Relaxed structures: Ta2Rh2In

In Ta2Rh2In, every Rh atom was replaced by Cu, Pt or Au. Each began in the structure of Ta2Rh2In, and the atoms and the lattice relaxed within its symmetry.

Ta2Rh2In (I4/mmm), relaxed in BEEF-vdW (VASP):
{"group": "I4/mmm", "cell": {"a": 3.168, "c": 17.359}, "sites": [["In", "2a", 0, 0, 0], ["Rh", "4e", 0, 0, 0.3895], ["Ta", "4e", 0, 0, 0.1973]]}

Ta2Cu2In (I4/mmm), unstable to distortion according to a learned potential, relaxed in PBEsol (our DFT code):
{"group": "I4/mmm", "cell": {"a": 3.3, "c": 15.042}, "sites": [["Cu", "4e", 0, 0, 0.3917], ["In", "2a", 0, 0, 0], ["Ta", "4e", 0, 0, 0.2012]]}

Ta2Cu2In (I4/mmm), unstable to distortion according to a learned potential, relaxed in BEEF-vdW (VASP):
{"group": "I4/mmm", "cell": {"a": 3.361, "c": 15.379}, "sites": [["Cu", "4e", 0, 0, 0.3904], ["In", "2a", 0, 0, 0], ["Ta", "4e", 0, 0, 0.2024]]}

Ta2Cu2In (I4/mmm), unstable to distortion according to a learned potential, relaxed in HSE06 (our DFT code):
{"group": "I4/mmm", "cell": {"a": 3.334, "c": 15.215}, "sites": [["Cu", "4e", 0, 0, 0.3925], ["In", "2a", 0, 0, 0], ["Ta", "4e", 0, 0, 0.2032]]}

Ta2Pt2In (I4/mmm), relaxed in PBEsol (our DFT code):
{"group": "I4/mmm", "cell": {"a": 3.273, "c": 16.35}, "sites": [["In", "2a", 0, 0, 0], ["Pt", "4e", 0, 0, 0.387], ["Ta", "4e", 0, 0, 0.1969]]}

Ta2Pt2In (I4/mmm), relaxed in BEEF-vdW (VASP):
{"group": "I4/mmm", "cell": {"a": 3.307, "c": 16.831}, "sites": [["In", "2a", 0, 0, 0], ["Pt", "4e", 0, 0, 0.3855], ["Ta", "4e", 0, 0, 0.1977]]}

Ta2Pt2In (I4/mmm), relaxed in HSE06 (our DFT code):
{"group": "I4/mmm", "cell": {"a": 3.266, "c": 16.65}, "sites": [["In", "2a", 0, 0, 0], ["Pt", "4e", 0, 0, 0.3873], ["Ta", "4e", 0, 0, 0.1963]]}

Ta2Au2In (I4/mmm), unstable to distortion according to a learned potential, relaxed in PBEsol (our DFT code):
{"group": "I4/mmm", "cell": {"a": 3.423, "c": 15.695}, "sites": [["Au", "4e", 0, 0, 0.392], ["In", "2a", 0, 0, 0], ["Ta", "4e", 0, 0, 0.2059]]}

Ta2Au2In (I4/mmm), unstable to distortion according to a learned potential, relaxed in BEEF-vdW (VASP):
{"group": "I4/mmm", "cell": {"a": 3.465, "c": 16.315}, "sites": [["Au", "4e", 0, 0, 0.3902], ["In", "2a", 0, 0, 0], ["Ta", "4e", 0, 0, 0.2074]]}

Ta2Au2In (I4/mmm), unstable to distortion according to a learned potential, relaxed in HSE06 (our DFT code):
{"group": "I4/mmm", "cell": {"a": 3.425, "c": 16.031}, "sites": [["Au", "4e", 0, 0, 0.3919], ["In", "2a", 0, 0, 0], ["Ta", "4e", 0, 0, 0.2068]]}

Ta2Au2In (I4/mmm), held on the lattice of Ta2Rh2In, relaxed in r2SCAN (our DFT code):
{"group": "I4/mmm", "cell": {"a": 3.136, "c": 17.155}, "sites": [["Au", "4e", 0, 0, 0.3964], ["In", "2a", 0, 0, 0], ["Ta", "4e", 0, 0, 0.2039]]}

Ta2Au2In (I4/mmm), held on the lattice of Ta2Rh2In, relaxed in PBEsol (our DFT code):
{"group": "I4/mmm", "cell": {"a": 3.144, "c": 16.788}, "sites": [["Au", "4e", 0, 0, 0.3962], ["In", "2a", 0, 0, 0], ["Ta", "4e", 0, 0, 0.2044]]}

Ta2Au2In (I4/mmm), held on the lattice of Ta2Rh2In, relaxed in BEEF-vdW (VASP):
{"group": "I4/mmm", "cell": {"a": 3.168, "c": 17.358}, "sites": [["Au", "4e", 0, 0, 0.3958], ["In", "2a", 0, 0, 0], ["Ta", "4e", 0, 0, 0.2048]]}

Ta2Au2In (I4/mmm), held on the lattice of Ta2Rh2In, relaxed in HSE06 (our DFT code):
{"group": "I4/mmm", "cell": {"a": 3.09, "c": 17.59}, "sites": [["Au", "4e", 0, 0, 0.4012], ["In", "2a", 0, 0, 0], ["Ta", "4e", 0, 0, 0.1959]]}
